Relaxed structures from a DFT study of an N vacancy near the interface of Al2O3 on GaN(0001)

They can include metastable forms and reference structures, such as a clean host or a free molecule. Learned potentials proposed many of the starting structures, and made any amorphous part.

A periodic cell (Al52Ga75H4N74O79, charge -4, net moment 1 μB), relaxed in r2SCAN:
284
Lattice="11.4785 0 0 -0.4415 11.47 0 -0.3313 -0.3754 23.6772" pbc="T T T"
N 7.856 5.493 0.017
N 0.789 10.09 0.009
N 8.733 2.454 0.088
N 2.523 4.002 0.07
N 10.948 4.787 0.096
N 4.747 6.261 0.145
N 6.957 8.551 0.133
N 6.534 0.172 0.215
N 0.33 1.691 0.163
N 1.681 7.062 0.225
N 3.907 9.365 0.175
N 10.039 7.835 0.267
N 9.146 10.889 0.263
Ga 5.153 1.484 0.67
Ga 2.153 2.189 0.694
Ga 7.349 3.736 0.672
Ga 4.309 4.468 0.745
Ga 2.541 10.626 0.734
Ga 8.292 0.733 0.845
Ga 10.467 3.011 0.754
Ga 1.217 5.243 0.787
Ga 9.57 6.004 0.787
Ga 6.549 6.748 0.769
Ga 3.479 7.57 0.804
Ga 0.337 8.359 0.814
Ga 5.667 9.829 0.825
Ga 10.96 11.342 0.78
Ga 8.677 9.083 0.874
N 5.177 1.453 2.651
N 2.101 2.207 2.653
N 10.484 2.981 2.698
N 7.384 3.739 2.664
N 4.301 4.499 2.696
N 1.214 5.269 2.719
N 9.593 6.024 2.726
N 6.518 6.796 2.721
N 3.429 7.569 2.731
N 0.339 8.342 2.74
N 2.535 10.631 2.686
N 10.936 11.389 2.716
N 8.272 0.703 2.766
N 8.704 9.101 2.788
N 5.639 9.864 2.753
Ga 3.423 0.946 3.341
Ga 5.629 3.226 3.342
Ga 6.494 0.193 3.379
Ga 0.34 1.713 3.351
Ga 8.713 2.495 3.378
Ga 2.54 3.984 3.352
Ga 10.924 4.76 3.375
Ga 7.827 5.51 3.371
Ga 4.749 6.282 3.367
Ga 1.661 7.053 3.378
Ga 10.04 7.811 3.377
Ga 6.942 8.576 3.416
Ga 3.858 9.36 3.373
Ga 0.785 10.129 3.381
Ga 9.163 10.893 3.395
N 6.498 0.191 5.322
N 3.416 0.953 5.289
N 0.328 1.721 5.297
N 8.721 2.484 5.328
N 5.63 3.24 5.295
N 2.535 3.992 5.292
N 10.912 4.767 5.309
N 7.827 5.534 5.316
N 4.737 6.303 5.306
N 1.64 7.055 5.3
N 10.028 7.819 5.305
N 3.852 9.359 5.309
N 0.772 10.139 5.305
N 9.157 10.895 5.331
N 6.943 8.599 5.35
Ga 4.296 4.518 5.949
Ga 0.32 8.343 5.95
Ga 11.368 -0.06 5.971
Ga 8.267 0.696 5.983
Ga 5.172 1.466 5.967
Ga 2.09 2.218 5.975
Ga 10.493 2.993 5.992
Ga 7.389 3.757 5.975
Ga 1.206 5.271 5.971
Ga 9.597 6.042 5.981
Ga 6.499 6.808 5.981
Ga 3.391 7.572 5.981
Ga 8.727 9.102 5.986
Ga 5.606 9.876 5.99
Ga 2.538 10.64 5.965
N 0.29 8.386 7.838
N 11.356 -0.042 7.902
N 8.26 0.697 7.932
N 5.163 1.48 7.907
N 2.082 2.204 7.921
N 10.492 2.992 7.94
N 7.393 3.77 7.918
N 4.298 4.534 7.881
N 1.195 5.238 7.878
N 9.596 6.051 7.92
N 6.505 6.833 7.915
N 3.369 7.578 7.895
N 8.732 9.116 7.925
N 5.599 9.896 7.93
N 2.539 10.646 7.891
Ga 5.611 3.267 8.542
Ga 6.955 8.634 8.544
Ga 0.768 10.134 8.536
Ga 6.477 0.218 8.592
Ga 3.408 0.937 8.588
Ga 0.323 1.703 8.617
Ga 8.723 2.487 8.56
Ga 2.538 4.004 8.553
Ga 10.933 4.797 8.618
Ga 7.832 5.568 8.585
Ga 4.701 6.345 8.552
Ga 10.081 7.828 8.588
Ga 3.813 9.33 8.594
Ga 9.173 10.903 8.579
Ga 1.569 7.062 8.746
N 0.788 10.232 10.448
N 6.459 0.275 10.548
N 3.416 0.92 10.539
N 8.741 2.496 10.496
N 5.64 3.287 10.475
N 2.646 3.885 10.489
N 7.824 5.587 10.544
N 4.713 6.384 10.459
N 10.152 7.815 10.538
N 7.002 8.69 10.472
N 3.831 9.334 10.517
N 9.191 10.918 10.528
N 0.306 1.694 10.602
N 10.942 4.814 10.576
Ga 0.69 8.279 10.982
Ga 10.494 3.026 11.133
Ga 7.402 3.773 11.065
Ga 4.348 4.615 11.078
Ga 1.492 5.397 11.053
Ga 6.454 6.904 11.089
Ga 8.82 9.115 11.094
Ga 5.591 9.906 11.063
Ga 8.267 0.703 11.176
Ga 5.104 1.568 11.197
Ga 2.102 2.191 11.153
Ga 2.532 10.592 11.174
Ga -0.081 -0.146 11.256
Ga 9.607 6.08 11.255
Ga 3.077 7.509 11.348
H 8.315 0.67 12.714
O 7.315 3.36 12.897
O 4.817 4.824 12.936
O 1.034 4.861 12.871
O 6.646 7.382 12.867
O 9.089 8.986 12.939
O 5.41 10.006 12.906
O 4.657 2.057 13.015
O 1.833 2.288 13.023
O 4.01 7.563 12.988
O 10.393 2.926 13.099
O 9.049 6.107 13.134
O -0.21 10.724 13.061
O 2.601 10.857 13.088
O 0.148 7.793 13.444
Al 8.206 7.663 13.672
Al 0.554 3.416 13.769
Al 5.625 3.38 13.762
Al 5.378 8.382 13.818
Al 8.743 2.872 13.879
Al 4.042 6.094 13.939
Al 0.826 6.279 13.9
Al 4.192 10.825 13.935
Al 10.646 9.209 13.984
Al 1.164 11.203 14.259
Al 3.023 2.364 14.359
O 8.658 1.311 14.778
O 2.426 6.152 14.765
O -0.324 5.245 14.894
Al 9.343 5.702 14.895
O 6.973 8.594 14.895
O 5.53 0.465 14.981
O 4.154 3.632 15.012
O 4.3 9.402 15.004
O 0.403 0.839 15.091
O 3.056 0.77 15.232
O 8.966 3.985 15.196
O 5.09 6.8 15.151
O 9.5 7.564 15.157
O 9.489 10.213 15.223
Al 10.164 0.475 15.348
O 6.646 2.955 15.251
O 1.438 3.123 15.339
O 0.786 9.764 15.278
Al 7.02 1.15 15.577
O 7.522 5.89 15.741
Al 8.001 9.602 15.942
Al 6.506 7.288 16.154
Al 7.469 4.181 16.32
Al 4.488 0.827 16.479
Al 2.411 6.449 16.5
O 7.265 11.057 16.539
Al 0.682 1.957 16.572
Al -0.171 5.029 16.642
Al 4.356 3.958 16.73
Al 4.067 9.122 16.67
O 2.571 8.186 16.85
O 10.376 1.361 16.85
Al 1 9.145 16.877
O 9.734 5.799 17.04
O 0.788 6.373 17.049
Al 9.596 7.576 17.013
O 6.149 1.392 17.2
O 7.969 8.286 17.151
O 3.844 2.359 17.293
O 5.932 4.472 17.414
O 3.263 5.211 17.441
O 5.333 8.05 17.381
O 10.8 8.836 17.423
O -0.046 3.498 17.502
O 3.97 10.734 17.454
O 8.521 3.767 17.797
Al 9.621 2.427 17.995
Al 7.17 0.333 18.054
O 1.528 1.372 18.093
O 1.576 9.854 18.48
O 8.516 1.162 18.729
Al 9.067 5.321 18.709
Al 3.305 2.308 18.962
O 9.707 7.233 19.054
Al 5.07 7.66 19.078
Al 10.269 9.249 19.103
Al 1.53 -0.03 19.194
Al 5.894 4.617 19.223
O 5.918 10.771 19.236
O 2.13 3.662 19.326
O 8.688 10.101 19.341
Al 4.097 10.646 19.341
O -0.626 10.982 19.284
Al 0.314 3.442 19.379
Al 2.932 5.304 19.36
O 4.654 5.998 19.448
O 3.752 8.805 19.425
O 10.585 2.158 19.507
O 10.713 4.932 19.476
O 1.7 6.634 19.513
O 3.404 0.596 19.595
Al 1.952 8.439 19.649
Al 9.868 0.468 19.657
O 4.8 3.256 19.687
O 7.542 5.195 19.709
Al -0.173 6.651 19.806
Al 7.122 9.656 19.841
O 6.505 8.068 19.94
O 0.134 8.496 20.076
O 1.577 -0.279 21.118
O 6.731 2.076 21.322
O 0.542 3.602 21.303
O 3.051 5.104 21.293
O 3.987 10.619 21.311
O 9.314 0.614 21.387
O 3.393 2.272 21.543
O 5.811 4.761 21.514
O 2.049 8.664 21.466
Al 5.235 2.925 21.559
O 8.964 3.844 21.563
O 10.799 6.313 21.551
O 7.24 9.747 21.613
Al 3.164 0.449 21.666
Al 7.606 5.123 21.655
O 8.024 6.912 21.716
O 4.826 7.636 21.727
O 10.021 9.257 21.713
Al 0.474 9.59 21.749
Al 8.346 2.121 21.882
Al 2.233 3.627 21.872
Al 10.612 4.512 21.893
Al 6.631 8.059 21.885
Al 4.477 5.885 21.964
Al 3.672 9.005 22.007
Al 9.634 7.519 22.12
Al 8.759 10.469 22.128
H -0.019 1.298 22.818
H 6.235 -0.232 22.871
H 1.345 6.711 22.882
N 3.09 0.505 23.63
N 5.255 2.863 23.625

A periodic cell (Al52Ga75H4N74O79, charge -3), relaxed in r2SCAN:
284
Lattice="11.4785 0 0 -0.4415 11.47 0 -0.3313 -0.3754 23.6772" pbc="T T T"
N 7.846 5.486 0.033
N 0.785 10.086 0.015
N 8.73 2.452 0.1
N 2.522 4.004 0.052
N 10.942 4.775 0.101
N 6.949 8.552 0.146
N 6.527 0.173 0.221
N 0.326 1.689 0.167
N 4.74 6.261 0.164
N 1.678 7.061 0.236
N 3.903 9.364 0.179
N 10.025 7.836 0.264
N 9.142 10.894 0.261
Ga 5.143 1.481 0.668
Ga 2.148 2.197 0.685
Ga 7.342 3.731 0.677
Ga 4.3 4.464 0.743
Ga 2.536 10.625 0.727
Ga 8.288 0.73 0.844
Ga 10.465 3.009 0.761
Ga 1.214 5.238 0.777
Ga 9.568 6.002 0.78
Ga 6.546 6.747 0.772
Ga 3.472 7.573 0.809
Ga 0.325 8.353 0.808
Ga 5.661 9.829 0.825
Ga 10.956 11.339 0.775
Ga 8.674 9.086 0.868
N 2.096 2.211 2.65
N 5.168 1.452 2.652
N 10.483 2.976 2.704
N 7.376 3.734 2.667
N 4.291 4.495 2.696
N 1.211 5.266 2.713
N 9.59 6.017 2.723
N 6.515 6.793 2.721
N 3.425 7.571 2.734
N 0.334 8.338 2.735
N 2.529 10.634 2.68
N 10.935 11.386 2.709
N 8.27 0.7 2.764
N 8.702 9.101 2.783
N 5.637 9.865 2.751
Ga 3.413 0.947 3.34
Ga 5.619 3.226 3.341
Ga 6.49 0.194 3.37
Ga 0.338 1.706 3.352
Ga 8.708 2.493 3.372
Ga 2.532 3.985 3.356
Ga 10.923 4.758 3.374
Ga 7.822 5.506 3.366
Ga 4.746 6.278 3.358
Ga 1.656 7.05 3.372
Ga 10.035 7.806 3.366
Ga 6.94 8.575 3.408
Ga 3.854 9.367 3.362
Ga 0.781 10.125 3.373
Ga 9.164 10.89 3.389
N 6.496 0.198 5.309
N 3.402 0.958 5.288
N 0.328 1.709 5.297
N 8.713 2.484 5.316
N 5.616 3.245 5.293
N 2.522 3.999 5.299
N 10.913 4.761 5.308
N 7.816 5.529 5.309
N 4.736 6.299 5.294
N 1.641 7.056 5.294
N 10.023 7.81 5.292
N 6.941 8.596 5.338
N 3.849 9.376 5.293
N 0.77 10.133 5.293
N 9.164 10.89 5.323
Ga 3.402 7.585 5.949
Ga 0.312 8.341 5.936
Ga 11.374 -0.075 5.983
Ga 8.272 0.69 5.965
Ga 5.162 1.467 5.954
Ga 2.081 2.226 5.984
Ga 10.488 2.979 5.978
Ga 7.379 3.752 5.969
Ga 4.283 4.524 5.953
Ga 1.196 5.283 5.984
Ga 9.587 6.035 5.968
Ga 6.493 6.808 5.976
Ga 8.727 9.096 5.977
Ga 5.61 9.88 5.969
Ga 2.525 10.64 5.965
N 0.275 8.373 7.817
N -0.1 -0.077 7.916
N 8.276 0.683 7.904
N 5.15 1.486 7.89
N 2.071 2.23 7.935
N 10.483 2.959 7.919
N 7.374 3.756 7.912
N 4.272 4.551 7.893
N 1.171 5.277 7.905
N 9.571 6.026 7.899
N 6.494 6.833 7.914
N 3.403 7.612 7.854
N 8.735 9.103 7.908
N 5.618 9.91 7.901
N 2.522 10.649 7.891
Ga 8.71 2.468 8.547
Ga 5.586 3.272 8.534
Ga 4.691 6.364 8.546
Ga 6.96 8.639 8.533
Ga 6.49 0.236 8.55
Ga 3.394 0.943 8.575
Ga 0.315 1.676 8.618
Ga 2.504 4.041 8.572
Ga 10.888 4.762 8.589
Ga 7.81 5.556 8.576
Ga 10.074 7.801 8.586
Ga 3.837 9.369 8.561
Ga 0.771 10.075 8.596
Ga 9.182 10.882 8.577
Ga 1.599 7.136 8.683
N 6.487 0.339 10.49
N 3.38 0.96 10.52
N 8.681 2.446 10.478
N 5.569 3.308 10.467
N 2.514 4.045 10.533
N 10.752 4.654 10.536
N 7.75 5.562 10.533
N 4.672 6.423 10.478
N 10.111 7.732 10.505
N 7.002 8.703 10.465
N 3.934 9.489 10.476
N 0.826 10.009 10.512
N 9.212 10.883 10.522
N 0.306 1.616 10.6
Ga 0.919 7.76 11.026
Ga 5.666 10.01 11.025
Ga 2.074 2.237 11.131
Ga 10.426 2.884 11.139
Ga 7.359 3.743 11.057
Ga 4.294 4.639 11.088
Ga 1.059 5.327 11.104
Ga 6.45 6.921 11.083
Ga 8.856 9.07 11.078
Ga 8.281 0.67 11.179
Ga 5.095 1.56 11.166
Ga 9.542 6.039 11.216
Ga 2.515 10.606 11.176
Ga 3.335 7.768 11.275
Ga -0.473 11.189 11.265
H 8.314 0.614 12.715
O 7.303 3.322 12.883
O 0.971 4.737 12.913
O 4.818 4.808 12.942
O 6.641 7.439 12.863
O 9.076 8.982 12.938
O 5.412 10.21 12.864
O 4.694 1.957 12.999
O 1.852 2.208 12.998
O 4.14 7.629 13.027
O 10.372 2.835 13.116
O 9.019 6.083 13.103
O -0.235 10.702 13.106
O 2.568 10.811 13.079
O 0.14 7.758 13.362
Al 8.208 7.65 13.661
Al 5.445 8.635 13.711
Al 0.557 3.267 13.753
Al 5.621 3.321 13.765
Al 0.83 6.248 13.841
Al 8.715 2.858 13.913
Al 4.115 6.13 13.924
Al 10.654 9.154 13.985
Al 4.141 11.014 13.959
Al 1.147 11.069 14.309
Al 3.004 2.292 14.369
O 2.456 6.134 14.615
O 8.676 1.298 14.807
Al 9.398 5.69 14.825
O -0.301 5.322 14.949
O 6.901 8.57 14.917
O 5.587 0.535 15.032
O 4.18 3.51 15
O 4.385 9.505 14.968
O 9.502 7.563 15.088
O 0.467 0.738 15.212
O 3.158 0.664 15.181
O 6.705 2.983 15.244
O 8.978 4.018 15.185
O 1.476 3.038 15.295
O 0.726 9.585 15.273
O 9.44 10.216 15.268
Al 10.197 0.474 15.392
O 4.872 6.527 15.466
Al 7.065 1.192 15.632
O 7.542 5.937 15.749
Al 7.93 9.63 15.957
Al 6.417 7.247 16.164
Al 7.486 4.228 16.322
Al 2.701 6.536 16.324
Al 4.544 0.881 16.512
Al 0.704 2.026 16.615
Al 4.161 9.244 16.646
O 7.223 11.072 16.59
Al 4.347 3.98 16.699
Al -0.03 5.266 16.689
O 10.382 1.569 16.795
O 0.938 6.735 16.786
O 2.764 8.238 16.784
Al 0.992 8.768 16.828
Al 9.549 7.637 16.886
O 7.962 8.308 17.147
O 6.19 1.477 17.249
O 9.849 5.927 17.165
O 3.834 2.376 17.298
O 5.929 4.478 17.404
O 3.185 5.186 17.407
O 5.388 8.145 17.396
O 0.182 3.706 17.51
O 10.754 8.766 17.471
O 4.033 10.802 17.492
O 8.553 3.869 17.801
Al 9.543 2.465 18.021
Al 7.145 0.356 18.102
O 1.537 1.387 18.118
O 1.561 9.753 18.432
O 8.524 1.169 18.734
Al 9.085 5.42 18.785
Al 3.298 2.298 18.97
Al 1.538 -0.099 19.123
Al 5.07 7.682 19.069
Al 10.241 9.209 19.134
Al 5.886 4.618 19.206
O -0.627 10.971 19.247
Al 2.916 5.322 19.326
O 9.655 7.248 19.319
O 5.924 10.796 19.294
Al 0.335 3.481 19.366
O 2.163 3.66 19.406
O 4.64 6.009 19.395
O 8.686 10.121 19.381
Al 4.11 10.652 19.378
O 10.593 2.197 19.452
O 1.648 6.63 19.466
O 3.761 8.816 19.469
O 3.398 0.578 19.602
O 10.709 4.95 19.57
Al 9.896 0.479 19.652
O 4.818 3.246 19.692
O 7.521 5.199 19.734
Al 1.95 8.439 19.654
Al -0.188 6.675 19.925
Al 7.122 9.658 19.863
O 6.498 8.071 19.956
O 0.141 8.516 20.131
O 1.576 -0.309 21.103
O 6.732 2.069 21.341
O 0.535 3.573 21.318
O 3.035 5.146 21.294
O 3.987 10.625 21.341
O 9.338 0.635 21.389
O 3.405 2.268 21.549
O 5.787 4.761 21.536
O 2.056 8.629 21.484
Al 5.234 2.923 21.553
O 8.952 3.845 21.578
O 7.235 9.747 21.636
Al 3.148 0.444 21.656
Al 7.584 5.117 21.664
O 10.841 6.315 21.654
O 4.829 7.628 21.747
O 10.013 9.264 21.736
Al 0.477 9.574 21.747
Al 2.239 3.634 21.831
O 8.001 6.898 21.751
Al 8.347 2.124 21.894
Al 10.613 4.503 21.883
Al 6.625 8.057 21.894
Al 4.464 5.888 21.985
Al 3.674 8.998 22.004
Al 9.617 7.52 22.104
Al 8.758 10.479 22.121
H -0.026 1.305 22.823
H 6.227 -0.231 22.877
H 1.342 6.712 22.894
N 3.077 0.508 23.633
N 5.251 2.859 23.639

A periodic cell (Al52Ga75H4N74O79, charge -2, net moment 1 μB), relaxed in r2SCAN:
284
Lattice="11.4785 0 0 -0.4415 11.47 0 -0.3313 -0.3754 23.6772" pbc="T T T"
N 7.869 5.493 0.026
N 0.794 10.088 0.02
N 8.748 2.454 0.099
N 2.53 4.001 0.072
N 10.959 4.783 0.103
N 6.971 8.552 0.134
N 6.548 0.175 0.216
N 0.342 1.684 0.176
N 4.755 6.262 0.15
N 1.692 7.062 0.231
N 3.913 9.369 0.175
N 10.05 7.83 0.274
N 9.157 10.884 0.27
Ga 5.165 1.481 0.671
Ga 2.163 2.191 0.699
Ga 7.363 3.735 0.671
Ga 4.318 4.467 0.741
Ga 2.547 10.627 0.734
Ga 8.309 0.731 0.847
Ga 10.483 3.008 0.761
Ga 1.228 5.243 0.789
Ga 9.586 6.002 0.794
Ga 6.564 6.749 0.76
Ga 3.49 7.573 0.803
Ga 0.347 8.356 0.819
Ga 5.681 9.829 0.813
Ga 10.969 11.336 0.791
Ga 8.693 9.078 0.88
N 5.197 1.445 2.652
N 2.122 2.203 2.66
N 10.516 2.973 2.707
N 7.408 3.73 2.662
N 4.321 4.488 2.69
N 1.24 5.265 2.721
N 9.627 6.018 2.737
N 6.551 6.79 2.71
N 3.455 7.568 2.731
N 0.367 8.334 2.745
N 5.671 9.861 2.741
N 2.548 10.63 2.688
N 10.966 11.376 2.728
N 8.304 0.695 2.768
N 8.742 9.092 2.796
Ga 3.442 0.941 3.345
Ga 5.652 3.219 3.334
Ga 4.782 6.271 3.339
Ga 6.523 0.19 3.366
Ga 0.367 1.698 3.363
Ga 8.742 2.489 3.372
Ga 2.562 3.98 3.353
Ga 10.956 4.751 3.384
Ga 7.857 5.502 3.359
Ga 1.688 7.048 3.379
Ga 10.079 7.804 3.394
Ga 6.974 8.571 3.401
Ga 3.886 9.369 3.35
Ga 0.809 10.111 3.402
Ga 9.195 10.885 3.402
N 6.539 0.193 5.305
N 3.438 0.949 5.295
N 0.367 1.694 5.313
N 8.758 2.475 5.319
N 5.659 3.23 5.286
N 2.56 3.987 5.295
N 10.959 4.751 5.321
N 7.871 5.519 5.301
N 4.792 6.282 5.271
N 1.694 7.046 5.305
N 10.095 7.807 5.333
N 6.992 8.591 5.333
N 3.893 9.384 5.28
N 0.804 10.101 5.336
N 9.207 10.883 5.34
Ga 4.325 4.509 5.93
Ga 6.549 6.798 5.95
Ga 3.471 7.58 5.903
Ga -0.06 -0.088 6.006
Ga 8.311 0.685 5.967
Ga 5.201 1.454 5.954
Ga 2.121 2.219 5.989
Ga 10.53 2.969 5.987
Ga 7.422 3.744 5.958
Ga 1.247 5.273 5.987
Ga 9.635 6.027 5.976
Ga 0.388 8.306 6.017
Ga 8.777 9.088 5.983
Ga 5.658 9.876 5.954
Ga 2.563 10.635 5.974
N 3.531 7.617 7.79
N 8.319 0.677 7.909
N 5.189 1.464 7.894
N 2.113 2.224 7.942
N 10.532 2.951 7.936
N 7.423 3.747 7.9
N 4.315 4.528 7.865
N 1.229 5.266 7.912
N 9.63 6.024 7.913
N 6.576 6.821 7.882
N 0.409 8.286 7.948
N 8.807 9.088 7.921
N 5.679 9.904 7.887
N 2.554 10.645 7.909
N -0.042 -0.102 7.952
Ga 8.751 2.463 8.547
Ga 5.632 3.257 8.51
Ga 4.785 6.331 8.479
Ga 7.013 8.625 8.513
Ga 3.898 9.378 8.517
Ga 6.533 0.219 8.556
Ga 3.428 0.945 8.592
Ga 0.368 1.67 8.636
Ga 2.553 4.028 8.579
Ga 10.942 4.759 8.588
Ga 7.866 5.54 8.563
Ga 10.133 7.783 8.612
Ga 0.826 10.046 8.64
Ga 9.222 10.88 8.58
Ga 1.832 7.057 8.726
N 5.602 3.289 10.434
N 4.769 6.368 10.396
N 7.016 8.685 10.441
N 3.908 9.468 10.445
N 6.503 0.282 10.499
N 3.38 0.976 10.543
N 8.715 2.454 10.48
N 2.524 4.089 10.541
N 10.802 4.703 10.547
N 7.79 5.55 10.517
N 9.232 10.894 10.523
N 0.347 1.63 10.63
N 10.098 7.753 10.555
N 0.827 9.957 10.591
Ga 3.319 7.654 10.943
Ga 7.373 3.739 11.046
Ga 1.085 5.466 11.049
Ga 5.66 9.945 11.042
Ga 10.46 2.914 11.134
Ga 4.331 4.619 11.053
Ga 6.485 6.899 11.06
Ga 8.819 9.103 11.083
Ga 8.291 0.673 11.173
Ga 5.139 1.544 11.158
Ga 2.103 2.289 11.205
Ga 2.539 10.625 11.194
Ga 9.525 6.025 11.254
Ga -0.473 11.228 11.277
Ga 0.512 7.972 11.38
H 8.33 0.626 12.709
O 6.597 7.402 12.83
O 3.897 7.522 12.806
O 4.825 1.922 12.947
O 7.298 3.394 12.881
O 4.727 4.78 12.917
O 1.065 4.937 12.889
O 9.067 9.004 12.934
O 5.374 10.01 12.87
O 1.815 2.394 13.077
O 10.358 2.963 13.093
O 9.009 6.137 13.132
O -0.245 10.748 13.104
O 2.569 10.89 13.099
O 0.142 7.887 13.422
Al 5.578 3.326 13.731
Al 8.151 7.698 13.658
Al 0.476 3.52 13.788
Al 5.28 8.374 13.752
Al 8.699 2.899 13.881
Al 3.976 6.11 13.86
Al 0.792 6.339 13.928
Al 4.187 10.882 13.895
Al 10.571 9.264 14.053
Al 1.131 11.22 14.296
Al 2.802 2.436 14.563
O 8.608 1.335 14.769
O 2.396 6.204 14.756
O -0.36 5.255 14.86
Al 9.29 5.733 14.898
O 6.937 8.62 14.863
O 4.225 9.409 14.938
O 5.478 0.459 15.025
O 4.097 3.591 15.009
O 5.047 6.858 15.029
O 0.352 0.865 15.125
O 9.508 7.6 15.143
O 6.607 2.974 15.236
O 8.94 4.008 15.196
O 9.43 10.244 15.237
O 2.968 0.803 15.282
O 0.728 9.777 15.3
Al 10.104 0.506 15.361
O 1.318 3.183 15.397
Al 6.972 1.173 15.587
O 7.476 5.915 15.698
Al 7.936 9.628 15.945
Al 6.454 7.31 16.096
Al 7.434 4.202 16.306
Al 4.443 0.838 16.498
Al 2.38 6.468 16.503
Al 0.585 1.957 16.63
Al -0.214 5.025 16.629
Al 4.026 9.139 16.619
O 7.221 11.088 16.55
Al 4.333 3.962 16.727
O 2.531 8.206 16.845
O 10.296 1.37 16.878
Al 0.969 9.17 16.902
O 9.695 5.819 17.016
O 0.749 6.374 17.012
Al 9.565 7.602 17.014
O 7.927 8.294 17.128
O 6.105 1.426 17.214
O 3.793 2.377 17.306
O 5.279 8.039 17.331
O 5.903 4.499 17.396
O 3.242 5.226 17.424
O 10.77 8.855 17.439
O 3.936 10.731 17.443
O -0.111 3.508 17.522
O 8.477 3.794 17.793
Al 9.556 2.447 18.031
Al 7.124 0.363 18.069
O 1.461 1.388 18.123
O 1.555 9.869 18.5
Al 9.045 5.344 18.708
O 8.464 1.18 18.77
Al 3.309 2.331 18.995
Al 5.054 7.668 19.045
O 9.682 7.235 19.051
Al 10.246 9.261 19.121
Al 1.503 -0.015 19.216
Al 5.883 4.631 19.21
O 5.881 10.778 19.233
O 2.116 3.676 19.334
O 8.664 10.111 19.345
Al 4.063 10.642 19.332
O -0.649 10.989 19.319
Al 0.291 3.441 19.386
Al 2.914 5.32 19.359
O 4.64 6.006 19.441
O 3.734 8.801 19.428
O 10.541 2.172 19.528
O 10.689 4.94 19.482
O 1.676 6.64 19.496
O 3.381 0.605 19.593
Al 9.838 0.474 19.667
O 4.806 3.265 19.692
O 7.524 5.203 19.716
Al 1.934 8.442 19.654
Al -0.195 6.656 19.808
Al 7.093 9.671 19.84
O 6.482 8.079 19.923
O 0.115 8.498 20.084
O 1.566 -0.27 21.14
O 6.729 2.077 21.342
O 0.534 3.6 21.31
O 3.04 5.121 21.298
O 3.97 10.623 21.311
O 9.307 0.613 21.406
O 3.394 2.28 21.541
O 5.804 4.766 21.532
O 2.036 8.661 21.473
Al 5.24 2.934 21.565
O 8.958 3.849 21.574
O 10.794 6.315 21.559
O 7.226 9.751 21.614
Al 3.159 0.454 21.67
Al 7.6 5.125 21.653
O 8.018 6.915 21.717
O 4.825 7.641 21.74
O 10.013 9.256 21.725
Al 0.466 9.592 21.754
Al 8.348 2.123 21.889
Al 2.229 3.636 21.868
Al 10.607 4.514 21.895
Al 6.627 8.062 21.876
Al 4.473 5.892 21.965
Al 3.665 9.006 22
Al 9.629 7.518 22.126
Al 8.749 10.466 22.132
H -0.008 1.288 22.832
H 6.253 -0.222 22.872
H 1.354 6.713 22.888
N 3.098 0.51 23.639
N 5.264 2.861 23.637
